Relaxed crystal structures

SbPO4 (P21/m), relaxed in rev-vdW-DF2:
{"group": "P2_1/m", "cell": {"a": 4.74, "b": 6.867, "c": 5.071, "beta": 95.96}, "sites": [["Sb", "2e", 0.1919, 0.25, 0.171], ["P", "2e", 0.7176, 0.25, 0.6125], ["O", "2e", 0.387, 0.25, 0.5626], ["O", "2e", 0.8112, 0.25, 0.324], ["O", "4f", 0.1721, 0.572, 0.2241]]}

KSbO2 (C2/c), relaxed in rev-vdW-DF2:
{"group": "C2/c", "cell": {"a": 7.852, "b": 8.108, "c": 5.687, "beta": 124.74}, "sites": [["K", "4e", 0, 0.6333, 0.25], ["Sb", "4e", 0, 0.1005, 0.25], ["O", "8f", 0.1835, 0.9446, 0.2201]]}

SbBO3 (P21), relaxed in rev-vdW-DF2:
{"group": "P2_1", "cell": {"a": 6.682, "b": 4.258, "c": 5.721, "beta": 120.19}, "sites": [["Sb", "2a", 0.382, 0.415, 0.7309], ["B", "2a", -0.1127, 0.3466, -0.0955], ["O", "2a", 0.5763, 0.4401, 0.1392], ["O", "2a", 0.0846, 0.5321, 0.0225], ["O", "2a", 0.324, -0.0479, 0.2889]]}

SbAsO3 (P21), relaxed in rev-vdW-DF2:
{"group": "P2_1", "cell": {"a": 7.082, "b": 4.213, "c": 5.926, "beta": 106.66}, "sites": [["Sb", "2a", 0.4279, 0.43, 0.7696], ["As", "2a", 0.9232, 0.2246, 0.7909], ["O", "2a", 0.5316, 0.4312, 0.1249], ["O", "2a", 0.6995, 0.4401, 0.7128], ["O", "2a", 0.908, 0.0464, 0.0692]]}

SbBO3 (Pc), relaxed in rev-vdW-DF2:
{"group": "Pn", "cell": {"a": 4.748, "b": 5.373, "c": 5.915, "beta": 99.63}, "sites": [["Sb", "2a", 0.89, 0.3438, 0.116], ["B", "2a", 0.3244, 1.0312, 0.9779], ["O", "2a", 0.0333, 0.0404, -0.0254], ["O", "2a", 0.4779, 0.2497, 0.0306], ["O", "2a", 0.4473, 0.8109, 0.9248]]}

BiSbO3 (P21/m), relaxed in r2SCAN+rVV10:
{"group": "P2_1/m", "cell": {"a": 8.71, "b": 4.242, "c": 5.594, "beta": 124.09}, "sites": [["Sb", "2e", 0.9159, 0.25, 0.7128], ["Bi", "2e", 0.4016, 0.25, 0.1303], ["O", "2e", 0.0409, 0.25, 0.1443], ["O", "2e", 0.144, 0.25, 0.7267], ["O", "2e", 0.541, 0.25, 0.9178]]}

TiSb2O5 (Imm2), relaxed in r2SCAN+rVV10:
{"group": "Imm2", "cell": {"a": 5.329, "b": 9.673, "c": 4.001}, "sites": [["Ti", "2a", 0, 0, 0], ["Sb", "4d", 0, 0.3264, 0.0363], ["O", "2a", 0, 0, 0.4376], ["O", "8e", 0.2423, 0.1566, 0.9502]]}

SbAsO3 (Cc), relaxed in rev-vdW-DF2:
{"group": "Cc", "cell": {"a": 4.507, "b": 13.803, "c": 5.44, "beta": 94.52}, "sites": [["Sb", "4a", 0.015, 0.347, 0.342], ["As", "4a", 0.0335, 0.0995, 0.2702], ["O", "4a", 0.0717, 0.2086, 0.4539], ["O", "4a", 0.1386, 0.3987, 0.6862], ["O", "4a", 0.099, 0.1473, 0.9693]]}

Sb3AsO6 (P1), relaxed in rev-vdW-DF2:
{"group": "P1", "cell": {"a": 4.33, "b": 7.668, "c": 5.6, "alpha": 95.01, "beta": 92.51, "gamma": 68.63}, "sites": [["Sb", "1a", 0.668, 0.694, 0.342], ["Sb", "1a", 1.002, 0.1908, 0.2237], ["Sb", "1a", 0.3925, 0.3195, 0.7968], ["As", "1a", 0.0867, 0.8013, 0.7745], ["O", "1a", 0.8711, 0.4307, 0.4297], ["O", "1a", 0.6773, 0.8033, 0.6875], ["O", "1a", 0.9478, 0.2988, 0.906], ["O", "1a", 0.2497, 0.5895, 0.9298], ["O", "1a", 0.5095, 0.2212, 0.1283], ["O", "1a", 0.2074, 0.7126, 0.467]]}

BiSb3O6 (P1), relaxed in rev-vdW-DF2:
{"group": "P1", "cell": {"a": 4.249, "b": 7.841, "c": 5.728, "alpha": 90.77, "beta": 90.2, "gamma": 69.41}, "sites": [["Bi", "1a", 0.668, 0.694, 0.342], ["Sb", "1a", 0.9836, 0.2075, 0.2867], ["Sb", "1a", 0.3878, 0.3512, 0.8618], ["Sb", "1a", 0.0749, 0.8396, 0.7914], ["O", "1a", 0.8408, 0.4298, 0.4831], ["O", "1a", 0.5905, 0.8158, 0.6992], ["O", "1a", 0.9033, 0.3348, 0.9786], ["O", "1a", 0.2234, 0.6101, 0.9796], ["O", "1a", 0.4676, 0.2366, 0.1874], ["O", "1a", 0.1463, 0.7277, 0.4742]]}
